Relaxed structures: Cu2MoBr6

In Cu2MoBr6, every Mo atom was replaced by Ti, Cr or W. Each began in the structure of Cu2MoBr6, and the atoms and the lattice relaxed within its symmetry.

Cu2MoBr6 (R-3), spin-polarized, relaxed in rVV10:
{"group": "R-3", "cell": {"a": 6.629, "c": 18.53}, "sites": [["Br", "18f", 0.0059, 0.6435, 0.7492], ["Cu", "6c", 0, 0, 0.2536], ["Mo", "3a", 0, 0, 0]]}

Cu2TiBr6 (R-3), relaxed in r2SCAN+rVV10:
{"group": "R-3", "cell": {"a": 6.55, "c": 18.316}, "sites": [["Br", "18f", 0.0127, 0.3641, 0.748], ["Cu", "6c", 0, 0, 0.2565], ["Ti", "3a", 0, 0, 0]]}

Cu2CrBr6 (R-3), spin-polarized, relaxed in r2SCAN+rVV10:
{"group": "R-3", "cell": {"a": 6.382, "c": 18.333}, "sites": [["Br", "18f", 0.0012, 0.6798, 0.079], ["Cr", "3a", 0, 0, 0], ["Cu", "6c", 0, 0, 0.3329]]}

Cu2WBr6 (R-3), spin-polarized, relaxed in r2SCAN+rVV10:
{"group": "R-3", "cell": {"a": 6.56, "c": 18.319}, "sites": [["Br", "18f", 0.0093, 0.6466, 0.7483], ["Cu", "6c", 0, 0, 0.2561], ["W", "3a", 0, 0, 0]]}

Cu2CrBr6 (R-3), held on the lattice of Cu2MoBr6, spin-polarized, relaxed in rVV10:
{"group": "R-3", "cell": {"a": 6.629, "c": 18.53}, "sites": [["Br", "18f", 0.0159, 0.6497, 0.7479], ["Cr", "3a", 0, 0, 0], ["Cu", "6c", 0, 0, 0.2626]]}
